Relaxed surfaces of HfTiN2 (R-3m)

Miller indices refer to the conventional cell with roughly a = 3.1 Å, c = 15.1 Å. A slab's termination, or an adsorbate's site, needn't be the most stable one. Unless it was free, the lattice is the bulk crystal's, which may come from another functional.

A (10-14) slab (4 Hf, 8 N and 4 Ti atoms), relaxed in r2SCAN:
16
Lattice="3.1194 0 0 0 6.1912 0 0 0 21.6372" pbc="T T F"
N 0 3.051 7.492
N 0 6.096 7.47
Hf 1.56 1.453 7.577
Ti 1.56 4.624 7.687
N 1.56 1.455 9.677
N 1.56 4.623 9.693
Ti 0 6.107 9.703
Hf 0 3.045 9.757
Ti 1.56 1.561 11.934
N 0 3.044 11.944
Hf 1.56 4.623 11.88
N 0 0.021 11.961
Ti 0 3.044 13.95
Hf 0 0.023 14.06
N 1.56 4.616 14.145
N 1.56 1.571 14.167

A (10-14) slab with H added as an adsorbate (1 H, 8 Hf, 16 N and 8 Ti atoms), relaxed in r2SCAN with the first 16 atoms held:
33
Lattice="-6.2388 0 0 -3.1194 -6.1912 0 0 0 21.6372" pbc="T T F"
N -6.239 -3.14 6.242
N -3.119 -3.14 6.242
N -6.239 -0.095 6.22
N -3.119 -0.095 6.22
Hf -7.798 -4.738 6.327
Hf -4.679 -4.738 6.327
Ti -4.679 -1.567 6.437
Ti -1.56 -1.567 6.437
N -7.798 -4.736 8.427
N -4.679 -4.736 8.427
N -4.679 -1.568 8.443
N -1.56 -1.568 8.443
Hf -6.239 -3.147 8.507
Hf -3.119 -3.147 8.507
Ti -6.239 -0.084 8.453
Ti -3.119 -0.084 8.453
Hf -4.699 -1.548 10.647
Hf -1.54 -1.548 10.647
N -6.239 -6.177 10.725
N -3.119 -6.175 10.68
Ti -7.847 -4.666 10.68
Ti -4.63 -4.666 10.68
N -6.239 -3.168 10.713
N -3.119 -3.138 10.703
Ti -3.119 -3.171 12.701
Ti -6.239 -3.148 12.701
Hf -6.239 -6.182 12.83
N -7.799 -4.636 12.871
N -4.678 -4.636 12.871
N -4.674 -1.597 12.871
N -1.565 -1.597 12.871
Hf -6.239 -0.014 13.095
H 0 0 14.973

A (10-14) slab with H added as an adsorbate (1 H, 8 Hf, 16 N and 8 Ti atoms), relaxed in r2SCAN with the first 16 atoms held:
33
Lattice="-6.2388 0 0 -3.1194 -6.1912 0 0 0 21.6372" pbc="T T F"
N -6.239 -3.14 6.242
N -3.119 -3.14 6.242
N -6.239 -0.095 6.22
N -3.119 -0.095 6.22
Hf -7.798 -4.738 6.327
Hf -4.679 -4.738 6.327
Ti -4.679 -1.567 6.437
Ti -1.56 -1.567 6.437
N -7.798 -4.736 8.427
N -4.679 -4.736 8.427
N -4.679 -1.568 8.443
N -1.56 -1.568 8.443
Hf -6.239 -3.147 8.507
Hf -3.119 -3.147 8.507
Ti -6.239 -0.084 8.453
Ti -3.119 -0.084 8.453
Ti -7.798 -4.684 10.634
Hf -4.679 -1.549 10.627
Ti -4.679 -4.663 10.727
N -6.242 -3.159 10.696
N -3.116 -3.159 10.696
Hf -1.56 -1.552 10.673
N -6.238 -6.183 10.769
N -3.12 -6.183 10.769
N -7.798 -4.576 12.726
Ti -6.208 -3.172 12.687
Ti -3.15 -3.172 12.687
N -4.679 -1.69 12.787
N -1.56 -1.581 12.909
N -4.679 -4.663 12.958
Hf -6.19 -0.005 12.974
Hf -3.168 -0.005 12.974
H -7.798 -6.182 14.514

A (10-14) slab with N added as an adsorbate (8 Hf, 17 N and 8 Ti atoms), relaxed in r2SCAN with the first 16 atoms held:
33
Lattice="-6.2388 0 0 -3.1194 -6.1912 0 0 0 21.6372" pbc="T T F"
N -6.239 -3.14 6.242
N -3.119 -3.14 6.242
N -6.239 -0.095 6.22
N -3.119 -0.095 6.22
Hf -7.798 -4.738 6.327
Hf -4.679 -4.738 6.327
Ti -4.679 -1.567 6.437
Ti -1.56 -1.567 6.437
N -7.798 -4.736 8.427
N -4.679 -4.736 8.427
N -4.679 -1.568 8.443
N -1.56 -1.568 8.443
Hf -6.239 -3.147 8.507
Hf -3.119 -3.147 8.507
Ti -6.239 -0.084 8.453
Ti -3.119 -0.084 8.453
Ti -7.798 -4.758 10.634
Hf -4.679 -1.51 10.643
Ti -4.679 -4.726 10.67
N -6.239 -3.172 10.698
N -3.119 -3.172 10.698
Hf -1.56 -1.522 10.703
N -3.109 0 10.724
N -0.01 0 10.724
N -7.798 -4.567 12.632
Ti -6.215 -3.2 12.672
Ti -3.143 -3.2 12.672
N -4.679 -1.796 12.726
N -4.679 -4.668 12.938
N -1.56 -1.662 12.927
Hf -6.126 -0.047 13.231
Hf -3.232 -0.047 13.231
N -4.679 -0.027 14.574

A (10-14) slab with N added as an adsorbate (8 Hf, 17 N and 8 Ti atoms), relaxed in r2SCAN with the first 16 atoms held:
33
Lattice="-6.2388 0 0 -3.1194 -6.1912 0 0 0 21.6372" pbc="T T F"
N -6.239 -3.14 6.242
N -3.119 -3.14 6.242
N -6.239 -0.095 6.22
N -3.119 -0.095 6.22
Hf -7.798 -4.738 6.327
Hf -4.679 -4.738 6.327
Ti -4.679 -1.567 6.437
Ti -1.56 -1.567 6.437
N -7.798 -4.736 8.427
N -4.679 -4.736 8.427
N -4.679 -1.568 8.443
N -1.56 -1.568 8.443
Hf -6.239 -3.147 8.507
Hf -3.119 -3.147 8.507
Ti -6.239 -0.084 8.453
Ti -3.119 -0.084 8.453
Ti -7.868 -4.676 10.644
Ti -4.61 -4.676 10.644
N -6.239 -3.173 10.699
N -3.119 -3.151 10.721
Hf -4.684 -1.584 10.661
Hf -1.555 -1.584 10.661
N -3.119 -0.006 10.696
N -6.239 -0.011 10.751
N -7.681 -4.65 12.667
N -4.796 -4.65 12.667
Ti -6.239 -3.158 12.663
Hf -3.119 -0.043 12.788
N -4.71 -1.577 12.928
N -1.529 -1.577 12.928
Hf -3.119 -6.099 13.135
Ti -3.119 -3.315 13.218
N -3.119 -4.515 14.503

A (10-14) slab with N added as an adsorbate (8 Hf, 17 N and 8 Ti atoms), relaxed in r2SCAN with the first 16 atoms held:
33
Lattice="-6.2388 0 0 -3.1194 -6.1912 0 0 0 21.6372" pbc="T T F"
N -6.239 -3.14 6.242
N -3.119 -3.14 6.242
N -6.239 -0.095 6.22
N -3.119 -0.095 6.22
Hf -7.798 -4.738 6.327
Hf -4.679 -4.738 6.327
Ti -4.679 -1.567 6.437
Ti -1.56 -1.567 6.437
N -7.798 -4.736 8.427
N -4.679 -4.736 8.427
N -4.679 -1.568 8.443
N -1.56 -1.568 8.443
Hf -6.239 -3.147 8.507
Hf -3.119 -3.147 8.507
Ti -6.239 -0.084 8.453
Ti -3.119 -0.084 8.453
Hf -4.679 -1.548 10.642
Hf -1.56 -1.528 10.634
N -6.245 -6.176 10.721
N -3.113 -6.176 10.719
Ti -7.798 -4.66 10.662
Ti -4.68 -4.66 10.658
N -6.24 -3.151 10.7
N -3.119 -3.151 10.7
Ti -6.216 -3.204 12.681
Ti -3.142 -3.204 12.68
N -4.679 -4.576 12.819
N -1.559 -1.693 12.837
Hf -3.141 -6.189 12.922
N -7.798 -4.651 12.916
N -4.68 -1.602 12.866
Hf -3.095 -0.002 12.927
N -1.554 -0.917 14.088

A (10-14) slab (8 Hf, 16 N and 8 Ti atoms), relaxed in r2SCAN with the first 16 atoms held:
32
Lattice="-6.2388 0 0 -3.1194 -6.1912 0 0 0 21.6372" pbc="T T F"
N -6.239 -3.14 6.242
N -3.119 -3.14 6.242
N -6.239 -0.095 6.22
N -3.119 -0.095 6.22
Hf -7.798 -4.738 6.327
Hf -4.679 -4.738 6.327
Ti -4.679 -1.567 6.437
Ti -1.56 -1.567 6.437
N -7.798 -4.736 8.427
N -4.679 -4.736 8.427
N -4.679 -1.568 8.443
N -1.56 -1.568 8.443
Hf -6.239 -3.147 8.507
Hf -3.119 -3.147 8.507
Ti -6.239 -0.084 8.453
Ti -3.119 -0.084 8.453
Hf -4.679 -1.568 10.632
Hf -1.56 -1.568 10.633
N -6.239 -6.17 10.718
N -3.12 -6.17 10.718
Ti -7.798 -4.628 10.695
Ti -4.679 -4.627 10.698
N -6.239 -3.144 10.697
N -3.119 -3.144 10.697
Ti -6.238 -3.149 12.705
Ti -3.12 -3.149 12.705
Hf -6.238 -6.167 12.818
Hf -3.12 -6.167 12.818
N -7.798 -4.621 12.926
N -4.679 -4.619 12.928
N -4.679 -1.574 12.898
N -1.56 -1.573 12.898
